Relaxed structures from a DFT study of ZnEt2 adsorbed on amorphous Al2O3 with 7.2 F per nm²

They can include metastable forms and reference structures, such as a clean host or a free molecule. Learned potentials proposed many of the starting structures, and made any amorphous part.

A slab (Al72F16H12O106), relaxed in r2SCAN+rVV10 with the first 104 atoms held:
206
Lattice="14.9465 0 0 -0.4733 14.8365 0 0 0 28" pbc="T T F"
H 10.179 3.767 5
H 2.469 11.185 5
H 1.038 0.044 5.199
H 8.275 7.462 5.199
H 3.041 3.541 5.731
H 10.277 10.959 5.731
O 0.355 0.411 5.761
O 10.582 3.503 5.829
O 7.592 7.829 5.761
O 2.872 10.921 5.829
H 12.92 3.476 6.071
H 5.21 10.895 6.071
O 3.419 3.941 6.52
O 10.655 11.36 6.52
H 5.532 0.909 6.611
H 12.769 8.327 6.611
O 12.959 4.206 6.703
H 6.51 6.627 6.696
O 5.249 11.624 6.703
H 13.746 14.045 6.696
O 0.907 3.279 6.923
O 9.609 5.759 6.856
O 8.144 10.697 6.923
O 1.899 13.177 6.856
O 2.869 1.349 7.008
O 5.553 1.782 7.013
O 10.105 8.767 7.008
O 12.79 9.2 7.013
O 9.796 0.95 7.106
Al 0.861 1.464 7.097
Al 9.611 2.621 7.104
O 7.967 3.343 7.13
Al 11.228 4.802 7.081
O 2.086 8.368 7.106
Al 8.097 8.883 7.097
Al 1.901 10.039 7.104
O 0.257 10.761 7.13
Al 3.518 12.22 7.081
O 6.423 5.827 7.281
O 13.659 13.245 7.281
Al 8.091 5.105 7.485
Al 0.382 12.523 7.485
Al 4.02 2.601 7.626
O 11.853 6.381 7.639
Al 11.257 10.019 7.626
O 4.143 13.8 7.639
O 14.057 1.818 7.656
O 6.348 9.236 7.656
Al 2.06 4.405 7.78
Al 10.14 7.227 7.85
Al 9.296 11.824 7.78
Al 2.43 14.646 7.85
Al 14.329 3.701 7.858
Al 6.62 11.12 7.858
O 3.364 5.818 8.201
O 10.601 13.236 8.201
Al 6.812 2.434 8.336
O 10.482 3.667 8.326
Al 14.049 9.853 8.336
O 2.772 11.086 8.326
Al 10.332 0.011 8.432
O 1.192 0.202 8.424
Al 2.622 7.429 8.432
O 8.428 7.62 8.424
O 5.396 3.583 8.509
O 0.506 5.039 8.528
Al 5.085 5.312 8.5
O 12.633 11.001 8.509
O 7.743 12.458 8.528
Al 12.322 12.73 8.5
O 2.82 3.28 8.972
O 10.057 10.698 8.972
Al 12.64 7.015 9.114
Al 4.93 14.433 9.114
O 6.635 0.832 9.174
Al 13.199 1.683 9.16
O 8.344 5.219 9.245
O 13.872 8.251 9.174
Al 5.489 9.102 9.16
O 0.634 12.637 9.245
O 11.574 0.961 9.329
O 3.864 8.38 9.329
O 13.266 3.426 9.36
O 5.556 10.844 9.36
O 3.74 0.205 9.503
O 10.977 7.623 9.503
O 8.234 2.634 9.619
O 0.524 10.053 9.619
Al 7.493 6.851 9.739
O 1.411 7.275 9.674
Al -0.216 14.27 9.739
O 8.648 14.694 9.674
Al 9.451 3.925 9.782
Al 1.741 11.344 9.782
O 5.783 6.028 9.955
O 13.02 13.446 9.955
O 13.334 5.786 10.122
O 5.624 13.205 10.122
Al 0.323 5.853 10.183
Al 7.559 13.271 10.183
O 14.385 0.993 10.252
O 6.675 8.411 10.252
Al 7.978 1.094 10.604
Al 0.268 8.512 10.604
Al 2.637 3.572 10.684
Al 12.524 4.328 10.691
Al 9.873 10.99 10.684
Al 4.815 11.746 10.691
O 10.742 4.412 10.883
O 3.032 11.83 10.883
Al 2.875 0.316 11.044
Al 11.037 0.946 11.045
Al 10.111 7.733 11.043
Al 3.327 8.365 11.045
O 1.094 4.448 11.21
O 8.531 6.925 11.224
O 8.331 11.866 11.21
O 0.821 14.344 11.224
O 9.539 1.718 11.526
O 2.73 2.007 11.473
O 1.829 9.136 11.526
O 9.967 9.425 11.473
O 12.347 2.018 11.66
O 3.962 4.277 11.663
Al 5.171 5.693 11.69
O -0.029 7.123 11.652
O 4.638 9.437 11.66
O 11.199 11.695 11.662
Al 12.408 13.112 11.69
O 7.208 14.541 11.651
Al 13.984 1.252 11.905
Al 6.274 8.669 11.905
O 3.702 6.908 11.984
O 10.939 14.326 11.984
O 11.175 6.809 12.102
O 3.466 14.228 12.102
O 5.361 1.932 12.309
O 6.643 4.771 12.335
O 12.598 9.35 12.31
O 13.879 12.189 12.336
O 12.68 4.554 12.509
O 4.97 11.972 12.508
O 6.188 7.088 12.584
O 13.425 14.506 12.584
Al 10.84 5.011 12.693
Al 7.778 6.251 12.747
Al 3.13 12.429 12.693
Al 0.068 13.669 12.747
O 14.386 2.583 12.948
F 9.075 4.986 12.891
O 6.676 10.001 12.948
Al 10.948 10.239 12.95
F 1.365 12.406 12.891
Al 3.711 2.821 12.95
Al 0.687 3.866 12.965
Al 7.923 11.284 12.965
Al 6.371 3.192 13.051
Al 13.607 10.611 13.051
Al 4.851 0.456 13.215
Al 12.087 7.874 13.215
Al 9.404 2.158 13.267
Al 1.694 9.576 13.266
Al 12.503 2.838 13.375
Al 0.207 7.046 13.391
Al 4.793 10.257 13.375
Al 7.444 14.465 13.391
O 10.749 3.238 13.477
O 3.039 10.656 13.477
O 7.755 2.361 13.552
O 0.046 9.781 13.553
O 2.075 3.138 13.693
Al 3.441 7.184 13.73
O 9.311 10.556 13.693
Al 10.678 14.603 13.73
O 0.046 5.291 13.782
O 7.283 12.71 13.781
O 9.501 0.394 13.863
O 1.79 7.812 13.862
O 8.675 7.181 14.025
O 13.482 7.17 14.026
O 0.966 14.6 14.025
O 5.773 14.589 14.027
O 3.66 1.359 14.085
F 4.995 3.628 14.066
Al 13.148 5.4 14.122
O 10.896 8.778 14.085
F 12.231 11.046 14.066
Al 5.439 12.819 14.122
F 12.15 1.173 14.167
F 4.44 8.592 14.167
O 11.319 5.755 14.367
O 3.61 13.174 14.366
F 3.829 5.883 14.634
F 11.066 13.301 14.635
Al 1.974 1.457 14.674
Al 9.21 8.875 14.673
F 13.024 3.781 14.863
F 5.314 11.2 14.863
Al 9.787 6.258 15.139
Al 2.078 13.677 15.138
F 0.757 1.99 15.674
F 7.99 9.404 15.671
F 9.017 4.952 15.792
F 1.309 12.371 15.791
F 2.695 0.236 16.127
F 9.93 7.654 16.127
